Relaxed crystal structures

TaNi7P2 (I4/mmm), relaxed in r2SCAN:
{"group": "I4/mmm", "cell": {"a": 3.674, "c": 17.564}, "sites": [["Ta", "2a", 0, 0, 0], ["Ni", "2b", 0, 0, 0.5], ["Ni", "4d", 0, 0.5, 0.25], ["Ni", "8g", 0, 0.5, 0.1029], ["P", "4e", 0, 0, 0.3227]]}

Ni5ZnGa2 (Cmmm), relaxed in r2SCAN:
{"group": "Cmmm", "cell": {"a": 6.735, "b": 7.362, "c": 3.672}, "sites": [["Ni", "2a", 0, 0, 0], ["Ni", "4e", 0.25, 0.25, 0], ["Ni", "4h", 0.2644, 0, 0.5], ["Zn", "2b", 0.5, 0, 0], ["Ga", "4j", 0, 0.2287, 0.5]]}

TiNi6Ge (P4/mmm), relaxed in r2SCAN:
{"group": "P4/mmm", "cell": {"a": 3.559, "c": 7.073}, "sites": [["Ti", "1a", 0, 0, 0], ["Ni", "1c", 0.5, 0.5, 0], ["Ni", "1d", 0.5, 0.5, 0.5], ["Ni", "4i", 0, 0.5, 0.2524], ["Ge", "1b", 0, 0, 0.5]]}

TiNi6Ge (Fm-3m), relaxed in r2SCAN:
{"group": "Fm-3m", "cell": {"a": 7.102}, "sites": [["Ti", "4a", 0, 0, 0], ["Ge", "4b", 0.5, 0.5, 0.5], ["Ni", "24d", 0, 0.25, 0.25]]}

Ni6SnSi (P4/mmm), relaxed in r2SCAN:
{"group": "P4/mmm", "cell": {"a": 3.595, "c": 7.105}, "sites": [["Ni", "1a", 0, 0, 0], ["Ni", "1b", 0, 0, 0.5], ["Ni", "4i", 0, 0.5, 0.2704], ["Sn", "1c", 0.5, 0.5, 0], ["Si", "1d", 0.5, 0.5, 0.5]]}
